Relaxed crystal structures

NbS2ICl (P-1), relaxed in rev-vdW-DF2:
{"group": "P-1", "cell": {"a": 6.46, "b": 6.801, "c": 7.101, "alpha": 87.29, "beta": 68.86, "gamma": 60.5}, "sites": [["Nb", "2i", 0.1387, 0.1128, 0.4996], ["S", "2i", 0.1223, 0.9718, 0.1887], ["S", "2i", 0.2112, 0.7459, 0.6295], ["I", "2i", 0.24, 0.4368, 0.2378], ["Cl", "2i", 0.3777, 0.1416, 0.7169]]}

CsICl4 (I4/mcm), relaxed in rev-vdW-DF2:
{"group": "I4/mcm", "cell": {"a": 7.847, "c": 14.526}, "sites": [["Cs", "4a", 0, 0, 0.25], ["I", "4d", 0, 0.5, 0], ["Cl", "16l", 0.1635, 0.6635, 0.122]]}

GaICl4 (C2), relaxed in rev-vdW-DF2:
{"group": "C2", "cell": {"a": 11.368, "b": 5.363, "c": 7.243, "beta": 120.87}, "sites": [["Ga", "2a", 0, 0, 0], ["I", "2b", 0, 0.2704, 0.5], ["Cl", "4c", 0.1261, 0.2679, 0.2849], ["Cl", "4c", 0.8604, 0.7905, 0.0545]]}

Ga2ICl7 (C2), relaxed in rev-vdW-DF2:
{"group": "C2", "cell": {"a": 11.443, "b": 5.45, "c": 10.034, "beta": 105.52}, "sites": [["Ga", "4c", 0.0852, 0.792, 0.1827], ["I", "2b", 0, 0.0721, 0.5], ["Cl", "2a", 0, 0.0584, 0], ["Cl", "4c", 0.16, 0.07, 0.3578], ["Cl", "4c", 0.2333, 0.5982, 0.14], ["Cl", "4c", 0.9417, 0.5821, 0.2257]]}

AlICl6 (C2), relaxed in rev-vdW-DF2:
{"group": "C2", "cell": {"a": 11.621, "b": 8.692, "c": 5.084, "beta": 101.52}, "sites": [["I", "2a", 0, 0, 0], ["Al", "2b", 0, 0.6083, 0.5], ["Cl", "4c", 0.892, 0.1805, 0.2056], ["Cl", "4c", 0.8837, 0.7649, 0.2206], ["Cl", "4c", 0.8774, 0.4811, 0.6693]]}

TaICl6 (C2), relaxed in rev-vdW-DF2:
{"group": "C2", "cell": {"a": 10.376, "b": 7.015, "c": 7.63, "beta": 118.61}, "sites": [["Ta", "2a", 0, 0, 0], ["I", "2b", 0, 0.2754, 0.5], ["Cl", "4c", 0.9001, 0.2777, 0.7513], ["Cl", "4c", 0.9171, 0.7892, 0.7425], ["Cl", "4c", 0.2218, 0.0491, 1.0038]]}

BeI2Cl4 (P-4), relaxed in rev-vdW-DF2:
{"group": "P-4", "cell": {"a": 7.28, "c": 5.102}, "sites": [["Be", "1a", 0, 0, 0], ["I", "2g", 0, 0.5, 0.2265], ["Cl", "4h", 0.1483, 0.1762, 0.2276]]}

AuICl4 (C2/m), relaxed in rev-vdW-DF2:
{"group": "C2/m", "cell": {"a": 6.902, "b": 7.646, "c": 7.639, "beta": 115.18}, "sites": [["Au", "2a", 0, 0, 0], ["I", "2c", 0, 0, 0.5], ["Cl", "4i", 0.2464, 0, 0.3231], ["Cl", "4g", 0, 0.3033, 0]]}

Ga2ICl7 (C2), relaxed in r2SCAN+rVV10:
{"group": "C2", "cell": {"a": 11.307, "b": 5.413, "c": 10.015, "beta": 105.22}, "sites": [["Ga", "4c", 0.0837, 0.792, 0.1815], ["I", "2b", 0, 0.0704, 0.5], ["Cl", "2a", 0, 0.056, 0], ["Cl", "4c", 0.1582, 0.069, 0.3542], ["Cl", "4c", 0.2318, 0.596, 0.139], ["Cl", "4c", 0.94, 0.5815, 0.2247]]}

GaICl4 (C2/m), relaxed in rev-vdW-DF2:
{"group": "C2/m", "cell": {"a": 16.297, "b": 8.129, "c": 6.145, "beta": 108.52}, "sites": [["Ga", "4i", 0.2109, 0, 0.3295], ["I", "4g", 0, 0.2403, 0], ["Cl", "8j", 0.1669, 0.2301, 0.1024], ["Cl", "4i", 0.3494, 0, 0.4123], ["Cl", "4i", 0.1436, 0, 0.5772]]}

ICl (Cmcm), relaxed in rev-vdW-DF2:
{"group": "Cmcm", "cell": {"a": 6.798, "b": 4.777, "c": 8.332}, "sites": [["I", "4a", 0, 0, 0], ["Cl", "4c", 0, 0.3226, 0.25]]}
